Relaxed structures from a DFT study of an interstitial N2 molecule in amorphous InGaZnO4 (cooled at 3 K/ps)

They can include metastable forms and reference structures, such as a clean host or a free molecule. Learned potentials proposed many of the starting structures, and made any amorphous part.

A periodic cell (Ga24In24N2O96Zn24), relaxed in r2SCAN:
170
Lattice="12.8569 0 0 0 12.8569 0 0 0 12.8569" pbc="T T T"
O 3.876 12.68 0.092
Ga 2.564 1.194 0.245
Ga 9.631 7.406 0.157
In 8.067 2.982 0.253
O 9.786 9.199 0.255
Zn 2.417 11.164 0.345
O 1.154 12.71 0.333
Zn 10.237 0.032 0.566
O 6.455 4.498 0.73
O 6.652 9.318 0.697
O 10.951 6.34 0.885
Zn 12.817 6.869 0.895
O 3.845 7.173 0.863
Ga 4.672 4.089 0.988
O 8.009 6.891 1.009
Zn 4.366 9.037 0.976
In 5.583 0.597 1.112
O 0.096 8.785 1.091
O 4.193 2.245 1.195
Zn 0.367 3.578 1.201
O 1.124 5.369 1.323
Zn 7.55 10.97 1.356
In 11.141 10.197 1.482
O 7.216 1.735 1.723
O 1.565 2.075 1.69
O 9.346 3.994 1.733
O 9.295 11.652 1.775
O 11.297 0.793 2.043
O 2.826 10.241 2.03
Ga 6.799 8.16 2.201
In 0.411 0.258 2.316
Zn 10.455 2.466 2.348
O 6.057 11.808 2.258
In 7.74 5.239 2.401
Ga 10.853 5.319 2.463
O 3.958 4.599 2.583
O 12.845 11.066 2.724
O 11.87 3.763 2.808
O 5.051 8.832 2.809
In 1.235 9.175 2.8
In 4.176 6.76 2.999
In 3.082 2.585 3.104
Ga 1.277 5.698 3.084
O 6.311 6.576 3.138
O 8.066 9.002 3.24
In 4.447 10.971 3.22
O 3.514 0.087 3.422
O 12.354 6.285 3.442
O 2.161 7.292 3.355
O 10.861 9.431 3.405
Zn 9.588 12.66 3.409
Ga 7.437 2.223 3.459
O 9.471 6.103 3.483
O 9.197 1.751 3.795
Zn 9.723 8.018 3.774
O 6.989 3.944 3.872
O 1.692 4.142 4.027
O 0.9 1.068 4.295
O 6.366 1.247 4.575
Zn 12.774 3.726 4.742
Ga 7.686 10.014 4.687
In 11.907 10.628 4.71
O 8.454 11.702 4.811
O 11.01 12.552 4.809
O 0.492 8.925 4.871
O 5.918 10.735 4.883
Zn 6.106 5.347 4.961
O 3.729 2.626 5.103
O 4.241 6.019 5.093
In 2.514 12.751 5.188
O 3.251 10.512 5.328
Zn 3.036 4.473 5.441
In 12.516 7.047 5.386
Ga 12.409 0.661 5.489
Zn 9.747 2.464 5.483
Zn 9.296 5.931 5.453
O 0.808 11.515 5.579
Ga 5.42 2.316 5.747
O 10.505 7.5 5.686
O 11.77 2.444 5.776
In 6.718 12.429 5.881
O 9.212 4.151 6.116
O 0.36 5.25 6.136
Ga 1.644 9.838 6.066
O 7.444 6.265 6.193
O 5.25 8.338 6.235
O 8.099 9.063 6.196
Ga 4.776 10.069 6.262
Zn 9.743 12.098 6.437
O 5.826 3.938 6.542
Ga 3.991 6.918 6.739
O 2.522 8.098 6.812
O 11.03 10.605 6.759
Ga 6.847 7.823 7.029
Zn 9.939 8.958 6.987
O 5.912 1.106 7.096
O 9.619 1.24 7.078
O 2.897 0.283 7.159
O 3.086 5.094 7.335
O 12.399 0.268 7.357
In 7.706 4.53 7.493
O 8.066 11.91 7.516
O 5.363 11.192 7.555
N 11.143 4.635 7.672
O 0.705 9.839 7.712
N 10.98 5.711 7.794
In 11.363 2.119 7.935
Zn 4.575 3.926 8.046
Zn 1.402 0.924 8.138
In 1.148 4.965 8.099
O 5.301 6.613 8.08
Ga 12.348 11.276 8.1
In 7.937 1.014 8.376
Ga 1.655 8.376 8.441
In 4.522 0.334 8.536
O 0.506 2.686 8.49
O 0.571 6.959 8.691
O 7.323 8.466 8.705
O 7.512 2.96 8.784
O 10.186 8.359 8.801
O 3.829 2.353 8.946
In 7.016 10.684 8.941
O 8.598 5.682 9.004
O 1.052 12.227 9.326
Ga 8.72 7.447 9.42
O 2.834 9.408 9.366
Zn 11.726 7.46 9.576
O 6.398 12.806 9.579
O 10.556 2.961 9.703
O 11.476 11.23 9.705
O 5.202 4.506 9.929
Ga 5.149 6.37 9.889
Ga 2.314 11.059 9.935
O 1.525 4.544 10.169
O 3.791 12.099 10.207
O 8.876 0.563 10.27
Zn 9.809 4.732 10.327
O 11.487 5.711 10.429
Zn 6.838 3.509 10.465
O 5.696 10.02 10.516
O 3.561 6.993 10.638
O 8.373 10.369 10.593
In 0.401 2.641 10.663
In 3.443 3.463 10.666
Zn 4.116 8.849 10.723
O 11.983 1.068 10.93
Ga 10.225 1.619 10.92
In 10.345 9.995 10.995
O 11.826 8.575 11.12
Ga 7.25 0.426 11.155
O 6.221 7.085 11.183
Ga 0.191 5.417 11.297
O 8.858 7.477 11.288
In 12.753 12.065 11.28
O 2.226 1.996 11.492
O 8.304 4.389 11.53
O 1.374 10.556 11.516
In 7.212 8.943 11.601
Ga 4.894 11.473 11.598
O 6.616 2.045 11.771
O 1.164 6.853 12.003
Zn 0.598 8.853 11.982
O 12.651 3.859 12.236
Zn 7.214 5.874 12.26
Ga 2.99 6.376 12.336
O 3.887 10.035 12.302
O 3.623 4.619 12.399
O 6.51 12.14 12.393
O 11.218 11.422 12.55
O 9.668 1.696 12.656

A periodic cell (Ga24In24N2O96Zn24), relaxed in HSE06:
170
Lattice="12.8569 0 0 0 12.8569 0 0 0 12.8569" pbc="T T T"
O 3.878 12.706 0.097
In 8.063 2.982 0.247
Ga 9.631 7.407 0.156
Ga 2.562 1.208 0.262
O 9.826 9.191 0.258
Zn 2.428 11.189 0.362
O 1.165 12.729 0.366
Zn 10.256 0.039 0.581
O 6.457 4.504 0.724
O 6.683 9.315 0.684
O 10.948 6.339 0.881
Zn 12.814 6.864 0.886
O 3.843 7.175 0.859
Ga 4.68 4.096 0.976
O 8.016 6.892 1.002
Zn 4.341 9.038 0.973
In 5.576 0.595 1.129
O 0.102 8.779 1.101
O 4.198 2.258 1.22
Zn 0.361 3.584 1.197
O 1.115 5.369 1.332
Zn 7.558 10.973 1.358
In 11.149 10.2 1.49
O 7.197 1.75 1.718
O 1.574 2.09 1.711
O 9.329 3.994 1.728
O 9.306 11.655 1.782
O 11.318 0.816 2.037
O 2.83 10.227 2.033
Ga 6.802 8.168 2.191
O 6.052 11.799 2.243
In 0.41 0.259 2.324
Zn 10.451 2.474 2.362
In 7.735 5.246 2.387
Ga 10.842 5.323 2.454
O 3.95 4.629 2.558
O 12.849 11.062 2.723
O 11.857 3.779 2.81
O 5.058 8.84 2.796
In 1.237 9.179 2.798
In 4.179 6.774 2.99
In 3.074 2.665 3.088
Ga 1.274 5.716 3.083
O 6.306 6.584 3.109
O 8.054 9.006 3.249
In 4.459 10.957 3.223
O 2.167 7.302 3.336
Ga 7.441 2.238 3.45
O 12.352 6.281 3.446
O 10.865 9.44 3.407
Zn 9.574 12.657 3.424
O 3.54 0.009 3.472
O 9.465 6.109 3.468
O 9.196 1.756 3.794
O 6.985 3.958 3.85
Zn 9.718 8.03 3.774
O 1.686 4.172 4.041
O 0.898 1.022 4.3
O 6.403 1.261 4.589
Ga 7.674 10.013 4.696
In 11.915 10.625 4.707
Zn 12.762 3.751 4.75
O 8.44 11.698 4.824
O 11.011 12.538 4.806
O 0.492 8.904 4.865
O 5.914 10.74 4.897
Zn 6.105 5.345 4.959
O 3.755 2.655 5.053
O 4.247 6.038 5.089
In 2.502 12.706 5.194
Zn 3.056 4.484 5.439
Zn 9.275 5.925 5.433
In 12.494 7.047 5.371
O 3.241 10.484 5.367
Ga 12.397 0.658 5.486
Zn 9.748 2.453 5.496
O 0.805 11.479 5.584
Ga 5.421 2.313 5.736
O 10.499 7.487 5.673
O 11.777 2.439 5.781
In 6.714 12.433 5.883
O 9.188 4.145 6.096
Ga 1.636 9.807 6.073
O 0.339 5.275 6.158
O 7.434 6.262 6.2
O 8.099 9.053 6.189
O 5.251 8.345 6.253
Ga 4.776 10.072 6.277
Zn 9.737 12.085 6.44
O 5.827 3.929 6.539
Ga 3.997 6.924 6.741
O 2.521 8.087 6.837
O 11.026 10.595 6.752
Ga 6.848 7.824 7.03
Zn 9.94 8.941 6.98
O 2.899 0.305 7.145
O 5.889 1.094 7.079
O 9.63 1.232 7.09
O 12.397 0.249 7.347
O 3.085 5.085 7.329
In 7.71 4.524 7.483
O 8.052 11.919 7.518
O 5.368 11.184 7.569
N 11.116 4.596 7.673
O 0.689 9.821 7.714
N 10.992 5.671 7.776
In 11.374 2.091 7.943
Zn 4.58 3.922 8.05
Zn 1.394 0.901 8.134
In 1.163 4.997 8.096
O 5.286 6.617 8.087
Ga 12.336 11.256 8.095
In 7.944 1.01 8.378
In 4.519 0.338 8.53
O 0.493 2.657 8.513
Ga 1.65 8.381 8.455
O 0.59 6.956 8.728
O 7.33 8.468 8.697
O 7.5 2.951 8.756
O 10.181 8.309 8.775
In 7.016 10.69 8.947
O 3.846 2.349 8.962
O 8.586 5.67 9
O 1.045 12.215 9.335
Ga 8.712 7.434 9.419
O 2.804 9.417 9.394
Zn 11.721 7.457 9.584
O 6.397 12.817 9.57
O 10.549 2.93 9.696
O 11.462 11.238 9.701
O 5.196 4.508 9.932
Ga 5.149 6.367 9.892
Ga 2.312 11.07 9.964
O 1.53 4.533 10.143
O 3.797 12.101 10.202
O 8.865 0.565 10.269
Zn 9.816 4.717 10.316
Zn 6.852 3.518 10.444
O 11.494 5.703 10.427
O 5.707 10.029 10.521
O 8.383 10.343 10.582
In 0.411 2.623 10.667
In 3.443 3.461 10.663
O 3.581 7.007 10.655
Zn 4.118 8.869 10.718
Ga 10.223 1.605 10.924
O 11.986 1.067 10.966
In 10.347 10.005 11.012
Ga 7.235 0.45 11.147
O 11.845 8.617 11.087
O 6.245 7.082 11.161
Ga 0.207 5.407 11.273
O 8.867 7.486 11.286
In 12.737 12.057 11.27
O 2.232 2.015 11.51
O 8.31 4.385 11.528
O 1.369 10.582 11.541
In 7.212 8.937 11.589
Ga 4.899 11.485 11.596
O 6.623 2.068 11.758
O 1.165 6.84 12.001
Zn 0.591 8.864 11.997
O 12.678 3.856 12.217
Zn 7.229 5.875 12.254
Ga 2.992 6.376 12.334
O 3.895 10.057 12.3
O 3.628 4.621 12.387
O 6.497 12.169 12.384
O 9.646 1.683 12.649
O 11.225 11.42 12.556
